Relaxed structures: Pd3Pt on amorphous SiO2

The learned potential PET-MAD made the oxide and the electrode by melting and quenching. DFT then relaxed the atoms toward forces of 0.1 eV/Å.

A periodic stack of oxide and electrode (O68Pd62Pt20Si34), relaxed in r2SCAN:
184
Lattice="10.5 0 0 0 10.5 0 0 0 25.0919" pbc="T T T"
Si 6.494 5.389 0.314
Si 3.738 6.501 0.415
O 8.884 3.183 0.5
O 2.89 5.157 0.807
Si 3.945 0.804 0.917
O 5.253 6.229 0.856
Si 0.241 7.66 0.909
O 5.283 10.351 0.886
O 7.874 0.031 0.977
O 0.532 6.073 1.029
O 9.124 7.812 0.956
O 3.268 7.812 1.202
O 2.641 10.399 1.202
O 0.828 3.401 1.302
O 7.657 5.543 1.435
Si 1.479 4.886 1.555
Si 9.833 2.917 1.785
Si 8.296 6.905 2.016
Si 2.545 9.004 1.994
O 4.053 1.933 2.091
O 0.986 8.537 2.074
O 9.686 1.356 2.298
Si 8.198 0.651 2.432
O 7.232 1.919 2.696
O 7.109 7.777 2.67
O 9.352 3.888 2.984
O 9.429 6.626 3.123
O 1.593 4.943 3.171
O 5.545 3.767 3.421
O 3.352 9.341 3.376
Si 4.35 2.608 3.546
O 7.862 10.083 3.621
O 3.353 6.835 3.875
Si 6.664 2.681 4
Si 7.205 8.631 4.043
O 2.979 3.019 4.286
Si 4.035 8.266 4.388
O 5.388 1.717 4.54
Si 1.8 4.103 4.544
Si 9.326 3.927 4.605
O 5.63 8.572 4.565
Si 9.544 6.869 4.714
O 7.922 3.111 4.948
O 0.364 3.398 4.968
O 0.612 7.271 4.989
O 8.328 7.932 5.03
Si 2.189 6.824 5.104
O 9.202 5.384 5.296
O 2.189 5.272 5.619
O 3.051 8.12 5.746
Pd 5.123 1.17 6.883
Pd 3.115 9.833 7.246
Pd 9.232 1.401 7.475
Pd 0.617 3.408 7.461
Pd 7.1 9.865 7.62
Pd 4.835 3.674 8.015
Pt 5.03 8.074 8.019
Pd 0.528 9.822 8.103
Pd 2.736 1.748 8.164
Pd 6.952 6.227 8.258
Pt 8.976 7.996 8.322
Pd 6.939 2.004 8.704
Pd 8.848 4.125 8.693
Pd 0.343 6.036 8.713
Pt 2.413 7.817 8.806
Pd 4.829 10.453 9.167
Pd 2.358 4.133 9.355
Pd 4.416 5.948 9.385
Pt 0.392 1.875 9.511
Pt 8.881 10.386 9.607
Pd 6.757 8.443 9.936
Pd 4.473 2.292 10.208
Pd 6.526 4.274 10.159
Pd 2.285 10.38 10.153
Pd 0.25 8.316 10.346
Pd 8.603 6.314 10.406
Pd 4.163 8.396 10.845
Pd 8.583 2.379 10.878
Pt 0.033 4.313 10.907
Pt 6.633 0.441 10.977
Pd 2.032 6.318 10.969
Pd 2.052 2.42 11.534
Pd 4.012 4.502 11.616
Pt 6.103 6.503 11.632
Pd 0.044 0.345 11.655
Pd 8.535 8.815 11.773
Pd 4.083 0.473 12.132
Pt 6.103 2.646 12.327
Pd 8.149 4.625 12.401
Pd 1.924 8.811 12.367
Pd 10.288 6.691 12.498
Pd 5.985 9.049 12.812
Pt 3.784 6.845 13.027
Pd 8.187 0.727 13.085
Pt 10.211 2.684 13.067
Pt 1.665 4.726 13.104
Pt 7.831 7.061 13.622
Pd 1.724 0.745 13.698
Pd 3.68 2.79 13.713
Pt 5.714 4.895 13.718
Pd 10.153 9.186 13.797
Pd 3.685 9.347 14.322
Pd 5.7 0.901 14.365
Pd 7.727 2.977 14.508
Pd 9.814 4.946 14.512
Pt 1.538 7.145 14.522
Pd 5.57 7.388 14.983
Pt 7.69 9.423 15.004
Pt 9.817 1.018 15.169
Pt 1.344 3.014 15.185
Pd 3.375 5.231 15.182
Pd 9.581 7.365 15.635
Pd 7.42 5.378 15.697
Pt 3.368 1.146 15.806
Pd 5.337 3.281 15.789
Pd 1.357 9.538 15.78
Pd 7.457 1.178 16.538
Pt 3.386 7.71 16.479
Pd 5.397 9.691 16.504
Pd 0.973 5.292 16.555
Pd 9.516 3.248 16.658
Pd 7.281 7.777 17.096
Pd 9.436 9.679 17.112
Pd 3.022 3.464 17.228
Pd 5.176 5.739 17.152
Pd 1.002 1.309 17.253
Pd 7.096 3.738 17.716
Pd 9.084 5.758 17.724
Pd 0.82 7.759 17.658
Pd 5.023 1.528 17.808
Pd 3.032 9.977 17.831
Pd 2.799 5.986 18.323
O 7.429 10.447 19.329
O 9.297 1.823 19.632
O 1.697 2.097 19.788
O 6.544 7.559 19.774
O 6.873 2.629 20.089
O 4.319 2.807 20.052
Si 7.846 1.316 20.183
Si 6.946 9.094 20.165
O 1.387 5.928 20.287
Si 0.167 2.172 20.409
O 5.696 5.056 20.512
Si 2.964 2.365 20.813
Si 5.637 3.451 20.767
O 0.015 3.691 21.029
Si 6.388 6.448 21.011
O 5.896 9.79 21.262
Si 1.255 4.672 21.4
O 8.096 8.908 21.361
O 0.258 1.013 21.512
Si 1.573 7.018 21.545
O 3.066 7.588 21.497
O 2.516 3.693 21.649
O 7.826 5.967 21.62
O 7.827 0.93 21.791
O 3.309 1.141 21.809
O 0.601 8.259 21.879
O 5.516 7.238 22.143
Si 7.224 9.975 22.266
O 5.474 3.161 22.372
O 1.272 5.779 22.612
Si 4.113 7.839 22.708
Si 0.201 0.791 23.086
Si 8.414 6.051 23.136
Si 3.196 0.368 23.231
O 7.858 3.196 23.173
O 3.932 9.406 23.189
O 9.088 7.47 23.341
Si 10.288 8.498 23.273
O 9.72 10.028 23.39
O 1.626 0.24 23.572
O 9.511 4.923 23.614
O 10.308 2.229 23.716
Si 6.363 2.954 23.71
O 6.909 9.618 23.804
O 3.697 6.865 23.935
Si 9.208 3.379 24.018
O 7.109 6.03 24.072
O 6.386 1.494 24.339
O 3.76 1.3 24.461
O 0.742 8.204 24.558
O 5.986 3.917 24.96
Si 6.612 0.095 25.074

A periodic stack of oxide and electrode (O68Pd62Pt20Si34), relaxed in r2SCAN:
184
Lattice="10.5 0 0 0 10.5 0 0 0 26.8421" pbc="T T T"
O 7.069 7.453 0.016
O 5.525 5.291 0.312
Si 3.725 8.421 0.413
Si 5.377 3.736 0.725
O 6.889 3.156 0.826
O 9.569 3.856 0.753
Si 0.466 4.703 0.886
Si 6.092 6.639 1.007
O 1.781 3.795 1.165
O 7.455 9.842 1.184
O 4.833 7.616 1.272
O 3.018 9.452 1.418
Si 8.341 3.144 1.567
O 8.743 1.601 1.785
O 2.704 1.504 1.929
O 4.392 3.608 2.015
O 0.254 5.703 2.138
Si 2.842 3.092 2.168
Si 8.284 0.148 2.318
O 6.957 6.226 2.312
Si 2.845 0.037 2.587
O 9.585 9.764 2.646
O 8.082 3.897 2.981
O 1.55 10.123 3.439
Si 7.607 5.352 3.519
O 4.081 0.105 3.635
O 7.381 0.344 3.638
O 2.458 3.461 3.688
Si 0.037 6.22 3.653
O 0.431 7.769 3.691
Si 0.186 9.342 3.743
O 8.968 6.05 4.078
O 5.056 7.45 4.263
O 6.426 5.173 4.633
O 1.082 5.484 4.651
O 0.264 1.794 4.871
Si 2.31 4.478 4.932
Si 5.133 6.032 5.116
Si 7.053 0.245 5.219
Si 4.174 0.34 5.242
O 3.744 5.209 5.173
O 10.163 9.735 5.231
O 5.644 1.018 5.511
Si 5.4 8.318 5.641
O 6.789 9.166 5.582
O 2.894 1.175 5.744
Si 9.942 0.719 5.839
O 8.335 0.879 6.03
Si 1.496 1.95 5.994
O 4.206 9.37 5.957
O 1.879 3.514 6.184
O 5.44 6.903 6.512
O 0.528 1.078 7.069
Pd 1.951 3.299 9.042
Pd 1.917 0.63 9.085
Pd 4.601 0.645 9.072
Pd 7.266 0.633 9.104
Pt 4.598 3.25 9.124
Pd 1.993 5.928 9.079
Pd 4.605 5.878 9.062
Pd 7.251 5.892 9.085
Pd 9.877 5.932 9.072
Pd 1.957 8.526 9.079
Pd 4.577 8.524 9.088
Pd 7.218 8.521 9.081
Pd 9.829 8.587 9.101
Pt 7.203 3.258 9.153
Pt 9.798 3.298 9.181
Pd 0.621 1.948 11.108
Pt 3.254 1.965 11.148
Pd 5.898 1.929 11.205
Pd 8.526 1.916 11.167
Pd 0.679 4.584 11.164
Pd 3.287 4.575 11.159
Pd 5.897 4.566 11.194
Pt 8.527 4.57 11.205
Pd 0.668 7.219 11.163
Pt 3.292 7.191 11.175
Pd 5.918 7.189 11.157
Pt 8.542 7.217 11.174
Pd 0.609 9.843 11.15
Pt 3.257 9.829 11.17
Pd 5.907 9.812 11.176
Pd 8.524 9.833 11.17
Pt 1.946 0.632 13.262
Pd 4.579 0.617 13.287
Pd 7.202 0.599 13.308
Pd 9.814 0.62 13.27
Pd 1.959 3.242 13.26
Pd 4.579 3.233 13.292
Pd 7.205 3.219 13.302
Pd 9.836 3.234 13.258
Pd 4.614 5.849 13.284
Pd 1.993 5.851 13.269
Pd 7.237 5.852 13.27
Pd 9.861 5.861 13.266
Pd 1.961 8.487 13.294
Pt 4.598 8.48 13.279
Pd 7.218 8.482 13.3
Pt 9.826 8.493 13.291
Pt 0.646 1.892 15.386
Pd 3.273 1.899 15.412
Pt 5.896 1.894 15.401
Pd 8.512 1.883 15.401
Pt 0.685 4.514 15.36
Pd 3.301 4.506 15.398
Pd 5.916 4.537 15.382
Pd 8.514 4.522 15.357
Pt 3.326 7.142 15.397
Pt 0.674 7.152 15.389
Pd 5.943 7.157 15.387
Pd 8.526 7.158 15.415
Pt 0.641 9.773 15.412
Pd 3.292 9.775 15.416
Pd 5.906 9.76 15.418
Pd 8.517 9.766 15.477
Pt 4.553 3.195 17.449
Pt 9.862 3.204 17.414
Pt 9.855 5.784 17.401
Pd 4.615 5.858 17.413
Pd 4.545 0.537 17.518
Pd 1.94 0.559 17.503
Pd 7.209 0.55 17.535
Pd 1.954 3.178 17.548
Pd 7.269 3.22 17.49
Pd 1.963 5.804 17.504
Pd 7.271 5.88 17.532
Pd 2.019 8.447 17.508
Pd 9.861 8.422 17.545
Pd 4.653 8.472 17.548
Pd 9.831 0.6 17.551
Pd 7.223 8.46 17.574
Pd 5.815 1.909 19.368
Pd 5.746 4.608 19.363
Pd 3.457 7.019 19.438
O 0.077 7.869 19.671
O 1.123 2.367 20.27
O 0.605 5.151 20.438
O 1.857 10.153 20.592
Si 0.074 6.629 20.807
Si 0.8 8.898 20.778
Si 0.513 3.659 21.085
Si 1.78 1.188 21.215
O 9.478 3.325 21.383
O 9.131 6.5 21.543
O 9.982 9.541 21.464
O 1.163 7.55 21.695
O 3.135 1.922 21.782
O 6.928 3.149 22.017
O 3.971 7.232 22.085
O 6.761 7.646 22.2
Si 8.44 2.562 22.329
O 8.61 0.977 22.361
O 0.786 1.021 22.507
O 1.366 3.733 22.48
O 3.787 4.607 22.489
Si 9.945 0.121 22.649
Si 2.894 3.254 22.736
Si 8.064 6.809 22.72
Si 5.315 7.754 22.922
O 7.412 5.47 23.332
Si 3.701 6.044 23.253
Si 7.028 3.935 23.49
O 5.136 9.233 23.519
O 8.418 3.14 23.877
O 8.793 7.592 23.922
O 5.042 6.576 24.064
O 9.957 9.945 24.094
O 3.238 2.791 24.243
O 2.466 6.034 24.297
O 5.759 3.603 24.391
O 5.114 1.008 24.724
Si 9.789 8.507 24.805
Si 4.671 2.53 24.943
O 0.71 7.792 24.975
Si 5.354 9.938 24.961
O 6.868 9.699 25.467
Si 1.671 6.656 25.587
O 4.351 9.297 26.046
O 9.183 8.799 26.271
O 0.787 5.533 26.363
O 4.547 2.858 26.5
O 2.685 7.349 26.636
Si 7.634 8.956 26.687

A periodic stack of oxide and electrode (O68Pd62Pt20Si34), relaxed in r2SCAN:
184
Lattice="10.5 0 0 0 10.5 0 0 0 27.8012" pbc="T T T"
O 5.686 1.028 0.038
Si 10.129 7.139 0.801
O 8.73 7.954 0.752
Si 7.223 8.443 0.98
O 3.6 10.309 1.007
Si 6.241 0.852 1.539
O 0.601 8.215 1.469
O 10.336 5.77 1.684
O 7.024 9.944 1.658
O 6.675 7.268 1.929
O 6.859 2.269 2.129
O 1.466 10.436 2.246
O 2.447 5.567 2.312
O 4.601 3.903 2.405
Si 3.07 0.253 2.524
O 4.913 1.126 2.588
Si 0.517 9.249 2.687
Si 0.908 5.195 2.778
Si 5.48 2.672 2.975
O 0.85 3.585 2.969
Si 3.799 5.156 3.115
O 9.545 9.835 3.156
O 2.648 1.689 3.279
O 4.847 6.348 3.37
Si 6.37 6.873 3.439
O 3.589 9.605 3.59
Si 1.294 2.343 3.929
O 1.077 8.487 3.997
O 10.415 1.532 4.217
O 0.549 5.81 4.232
O 7.351 5.775 4.18
O 6.577 8.218 4.325
Si 9.451 0.257 4.517
O 5.683 2.917 4.535
O 3.296 4.769 4.582
O 7.897 0.673 4.9
Si 3.874 9.58 5.186
O 5.016 0.264 5.331
O 1.839 2.772 5.413
Si 0.969 8.895 5.557
O 10.185 9.9 5.715
Si 7.681 5.619 5.79
Si 0.385 5.945 5.831
Si 6.559 0.49 5.872
Si 2.73 4.032 5.885
Si 6.244 8.225 5.927
O 4.61 8.289 5.904
O 2.399 9.625 5.923
Si 5.689 3.222 6.137
O 9.289 5.548 6.103
O 0.666 7.481 6.313
O 6.835 4.352 6.359
O 6.97 6.907 6.53
O 4.155 3.592 6.634
O 1.585 5.04 6.552
O 6.87 9.563 6.6
O 6.327 1.842 6.774
Pd 6.884 6.186 9.142
Pd 8.701 0.82 9.181
Pd 8.743 3.535 9.218
Pd 4.19 6.167 9.201
Pd 1.642 8.539 9.232
Pt 0.816 0.464 9.34
Pd 6.041 0.856 9.341
Pd 1.588 5.927 9.289
Pd 9.479 6.092 9.323
Pd 4.25 8.775 9.27
Pd 9.483 8.755 9.315
Pt 6.856 8.811 9.427
Pd 5.504 4.295 10.452
Pd 2.443 2.157 10.754
Pt 10.284 2.232 10.985
Pt 2.916 4.678 11.196
Pt 7.627 2.187 11.28
Pd 0.257 4.77 11.335
Pd 7.946 4.831 11.331
Pd 5.503 7.215 11.343
Pd 2.675 10.059 11.268
Pt 4.952 2.016 11.38
Pd 0.265 7.436 11.42
Pd 2.872 7.373 11.367
Pd 8.136 7.431 11.393
Pd 5.272 9.907 11.455
Pt 7.939 10.058 11.49
Pt 0.094 10.076 11.614
Pd 1.279 2.139 13.098
Pt 3.78 3.371 13.289
Pd 6.5 3.484 13.314
Pd 9.288 3.498 13.277
Pd 4.159 5.975 13.334
Pd 3.72 0.708 13.403
Pd 6.51 0.823 13.448
Pd 1.537 6.006 13.42
Pt 6.767 6.08 13.403
Pd 9.4 6.133 13.428
Pd 9.233 0.895 13.452
Pd 4.044 8.609 13.503
Pd 6.689 8.678 13.524
Pt 1.444 8.783 13.58
Pd 9.321 8.755 13.597
Pt 0.026 2.122 15.421
Pt 5.215 2.102 15.414
Pd 7.877 2.186 15.407
Pd 0.135 4.747 15.41
Pt 2.74 4.689 15.404
Pd 5.366 4.742 15.427
Pt 8.007 4.823 15.418
Pd 2.6 2.062 15.461
Pt 2.756 7.342 15.595
Pd 5.4 7.365 15.584
Pd 5.245 9.98 15.59
Pd 7.883 10.036 15.601
Pd 0.132 7.405 15.675
Pd 8.03 7.439 15.665
Pt 0.02 10.011 15.711
Pd 2.627 9.967 15.661
Pd 1.368 3.385 17.499
Pd 3.991 3.377 17.468
Pd 6.644 3.48 17.454
Pd 9.276 3.493 17.485
Pt 6.553 0.817 17.568
Pt 9.199 0.87 17.581
Pt 4.103 6.041 17.569
Pd 1.461 6.071 17.632
Pd 6.721 6.132 17.618
Pd 1.28 0.744 17.739
Pd 3.91 0.71 17.66
Pd 9.345 6.159 17.669
Pd 3.975 8.613 17.791
Pd 6.595 8.728 17.764
Pd 1.357 8.631 18.046
Pd 9.223 8.8 17.992
Pd 5.274 2.07 19.509
Pd 7.937 2.123 19.456
Pd 0.157 4.676 19.526
Pd 2.776 4.697 19.513
Pd 5.398 4.732 19.48
Pd 2.607 2.051 19.572
Pd 8.046 4.778 19.554
O 8.399 9.069 19.905
Si 1.164 8.489 20.308
O 1.056 10.028 20.932
O 7.834 6.708 21.026
O 2.541 7.918 21.047
O 10.386 7.708 21.052
Si 8.789 8.106 21.098
O 5.202 7.418 21.566
O 3.466 5.524 21.687
O 6.026 4.899 21.824
Si 6.502 6.478 21.92
Si 3.614 7.153 21.919
O 1.751 1.728 22.101
Si 1.249 0.189 22.361
O 4.035 3.07 22.351
Si 4.561 4.583 22.471
O 8.384 8.645 22.633
Si 2.626 2.686 23.071
O 10.495 0.068 23.447
O 2.254 9.918 23.438
O 1.816 4.037 23.495
O 6.894 6.717 23.47
O 3.399 7.316 23.529
O 4.67 5.079 24.011
Si 7.731 8.01 23.983
O 3.004 1.927 24.434
Si 1.039 9.904 24.563
Si 3.914 6.34 24.727
O 0.257 5.67 24.84
O 6.656 8.927 24.818
Si 1.511 4.645 24.986
O 8.847 7.495 25.039
O 0.748 8.422 25.128
O 2.706 5.613 25.532
Si 10.343 7.111 25.496
O 4.816 7.213 25.733
O 1.238 0.505 25.757
Si 2.165 1.854 25.816
O 1.381 3.3 25.942
Si 5.597 8.609 26.023
O 4.498 9.794 26.285
O 3.255 1.619 26.976
O 10.486 6.826 27.074
Si 4.221 0.408 27.444
O 6.428 8.437 27.394
